Relaxed structures from a DFT study of anatase TiO2 with 1 Zr for Ti in 16 formula units; stress-free

They can include metastable forms, forms that only their symmetry keeps from distorting, and reference structures, such as a clean host or a free molecule. Many lattices were held, and may come from another functional. Learned potentials proposed many of the starting structures, and made any amorphous part.

A crystal, started in the anatase structure (Ti15ZrO32), relaxed in PBEsol with the lattice free:
{"group": "P-4m2", "cell": {"a": 7.567, "c": 9.637}, "sites": [["O", "2e", 0, 0, 0.2805], ["O", "2f", 0.5, 0.5, 0.2939], ["O", "2g", 0, 0.5, 0.2841], ["O", "2g", 0, 0.5, 0.7047], ["O", "4j", 0, 0.2524, 0.0394], ["O", "4j", 0, 0.2591, 0.4477], ["O", "4k", 0.25, 0.5, 0.5433], ["O", "4k", 0.2514, 0.5, 0.9572], ["O", "8l", 0.2507, 0.2516, 0.7947], ["Ti", "1c", 0.5, 0.5, 0.5], ["Ti", "2g", 0, 0.5, 0.4974], ["Ti", "4h", 0.252, 0.252, 0], ["Ti", "4j", 0, 0.2525, 0.2417], ["Ti", "4k", 0.2499, 0.5, 0.7494], ["Zr", "1d", 0, 0, 0.5]]}

A crystal, started in the anatase structure (Ti15ZrO32), relaxed in r2SCAN+rVV10 with the lattice free:
{"group": "P-4m2", "cell": {"a": 7.578, "c": 9.614}, "sites": [["O", "2e", 0, 0, 0.2797], ["O", "2f", 0.5, 0.5, 0.2934], ["O", "2g", 0, 0.5, 0.2834], ["O", "2g", 0, 0.5, 0.7051], ["O", "4j", 0, 0.2525, 0.0389], ["O", "4j", 0, 0.2592, 0.4481], ["O", "4k", 0.25, 0.5, 0.5428], ["O", "4k", 0.2514, 0.5, 0.9576], ["O", "8l", 0.2508, 0.2516, 0.7942], ["Ti", "1c", 0.5, 0.5, 0.5], ["Ti", "2g", 0, 0.5, 0.4972], ["Ti", "4h", 0.2521, 0.2521, 0], ["Ti", "4j", 0, 0.2526, 0.2416], ["Ti", "4k", 0.2498, 0.5, 0.7493], ["Zr", "1d", 0, 0, 0.5]]}

A crystal, started in the anatase structure (Ti15ZrO32), relaxed in LDA with the lattice free:
{"group": "P-4m2", "cell": {"a": 7.511, "c": 9.548}, "sites": [["O", "2e", 0, 0, 0.2797], ["O", "2f", 0.5, 0.5, 0.2935], ["O", "2g", 0, 0.5, 0.2838], ["O", "2g", 0, 0.5, 0.7051], ["O", "4j", 0, 0.2525, 0.0386], ["O", "4j", 0, 0.2592, 0.4477], ["O", "4k", 0.2499, 0.5, 0.5429], ["O", "4k", 0.2515, 0.5, 0.9574], ["O", "8l", 0.2508, 0.2515, 0.7943], ["Ti", "1c", 0.5, 0.5, 0.5], ["Ti", "2g", 0, 0.5, 0.4974], ["Ti", "4h", 0.2519, 0.2519, 0], ["Ti", "4j", 0, 0.2525, 0.2416], ["Ti", "4k", 0.2499, 0.5, 0.7495], ["Zr", "1d", 0, 0, 0.5]]}
